Relaxed surfaces of SnZnSiO5 (P21/m)

Miller indices refer to the conventional cell with roughly a = 8.3 Å, b = 6.2 Å, c = 4.7 Å, beta = 119.0°. A slab's termination, or an adsorbate's site, needn't be the most stable one. Unless it was free, the lattice is the bulk crystal's, which may come from another functional.

A (20-1) slab (30 O, 6 Si, 6 Sn and 6 Zn atoms), relaxed in r2SCAN:
48
Lattice="6.2463 0 0 0 8.8493 0 0 0 24.7556" pbc="T T F"
O 4.685 5.332 7.11
O 1.562 5.704 7.208
O 1.562 0.82 8.139
Si 1.562 2.348 8.146
O 0.216 3.178 8.152
O 2.907 3.178 8.152
Sn 3.137 5.325 8.304
Sn 6.232 5.325 8.304
O 3.35 7.316 8.915
O 6.02 7.316 8.915
Zn 4.685 2.653 8.979
O 4.685 0.828 9.073
Zn 1.562 8.104 9.18
Si 4.685 8.14 9.378
O 4.685 4.558 9.694
O 1.562 5.192 9.789
O 4.685 7.947 11.039
O 1.562 8.265 11.155
Si 1.562 5.016 11.441
Zn 4.685 4.748 11.701
O 1.562 3.483 11.821
O 0.192 5.798 11.96
O 2.931 5.798 11.96
Sn 0 7.836 12.378
Sn 3.123 7.836 12.378
O 3.315 1.024 12.795
O 6.054 1.024 12.795
O 4.685 3.339 12.935
Zn 1.562 2.074 13.055
Si 4.685 1.806 13.315
O 4.685 7.406 13.6
O 1.562 7.725 13.717
O 4.685 1.63 14.967
O 1.562 2.264 15.062
Si 1.562 7.531 15.378
Zn 4.685 7.567 15.575
O 1.562 5.995 15.683
Zn 1.562 4.169 15.776
O 0.227 8.356 15.84
O 2.897 8.356 15.84
Sn 0.014 1.497 16.452
Sn 3.109 1.497 16.452
O 3.339 3.644 16.604
O 6.03 3.644 16.604
Si 4.685 4.474 16.61
O 4.685 6.002 16.617
O 4.685 1.118 17.547
O 1.562 1.49 17.646

A (001) slab (30 O, 6 Si, 6 Sn and 6 Zn atoms), relaxed in r2SCAN:
48
Lattice="6.2463 0 0 0 8.5386 0 0 0 26.3275" pbc="T T F"
O 3.319 2.912 7.216
O 6.05 2.912 7.216
Zn 1.562 3.152 7.772
Si 4.685 2.842 8.025
O 4.685 1.09 8.52
O 1.562 0.998 8.619
O 1.562 4.525 9.139
Sn 3.144 8.504 9.222
Sn 6.226 8.504 9.222
O 4.685 7.149 9.252
O 4.685 3.554 9.47
O 1.562 7.156 9.549
Zn 4.685 5.26 10.093
Si 1.562 5.594 10.249
O 3.308 0.521 11.164
O 6.062 0.521 11.164
O 0.189 5.647 11.178
O 2.934 5.647 11.178
Si 4.685 0.448 12.08
Zn 1.562 0.677 12.279
O 4.685 7.426 12.657
O 1.562 2.331 13.039
O 1.562 7.434 13.014
Sn 0 6.148 13.164
Sn 3.123 6.148 13.164
O 4.685 1.426 13.289
O 4.685 4.862 13.314
O 1.562 4.87 13.671
Zn 4.685 3.081 14.048
Si 1.562 3.309 14.248
O 3.312 6.648 15.149
O 6.057 6.648 15.149
O 0.184 3.236 15.163
O 2.939 3.236 15.163
Si 4.685 6.702 16.078
Zn 1.562 7.036 16.235
O 4.685 5.14 16.778
O 1.562 0.203 16.858
Sn 0.021 3.792 17.106
Sn 3.103 3.792 17.106
O 1.562 5.147 17.075
O 4.685 7.771 17.188
O 4.685 2.76 17.709
O 1.562 2.667 17.807
Si 1.562 0.915 18.303
Zn 4.685 0.606 18.556
O 0.196 0.845 19.111
O 2.927 0.845 19.111

A (10-1) slab (30 O, 6 Si, 6 Sn and 6 Zn atoms), relaxed in r2SCAN with the first 19 atoms held:
48
Lattice="6.2463 0 0 0 7.3379 0 0 0 28.0231" pbc="T T F"
O 1.562 6.743 11.56
O 3.317 1.719 11.801
O 6.052 1.719 11.801
O 1.562 4.256 12.415
Si 4.685 2.154 12.613
Zn 1.562 2.427 12.587
Zn 4.685 5.463 12.931
Si 1.562 5.736 12.905
O 4.685 3.634 13.104
O 0.194 6.171 13.717
O 2.929 6.171 13.717
O 4.685 1.147 13.958
O 1.562 1.349 14.246
Sn 0 0.368 15.09
Sn 3.123 0.368 15.09
O 4.685 6.725 15.934
O 1.562 6.927 16.222
O 3.317 1.903 16.463
O 6.052 1.903 16.463
O 3.33 1.622 7.2
O 6.039 1.622 7.2
Zn 1.562 2.048 7.466
O 1.562 4.041 7.581
Si 4.685 1.968 7.95
Si 1.562 5.214 8.542
O 4.685 3.286 8.877
O 0.232 5.882 9.126
O 2.891 5.882 9.126
O 4.685 0.78 9.26
Zn 4.685 5.014 9.314
O 1.562 1.157 9.565
Sn 0.015 0.236 10.383
Sn 3.108 0.236 10.383
O 4.685 6.374 11.142
O 1.562 4.427 17.007
Si 4.685 2.312 17.296
Zn 1.562 2.603 17.258
Zn 4.685 5.602 17.524
Si 1.562 5.89 17.542
O 4.685 3.797 17.785
O 0.189 6.3 18.367
O 2.934 6.3 18.367
O 4.685 1.328 18.646
O 1.562 1.6 18.936
Sn 0.044 0.445 19.777
Sn 3.079 0.445 19.777
O 4.685 0.027 20.844
O 1.562 7.249 20.933
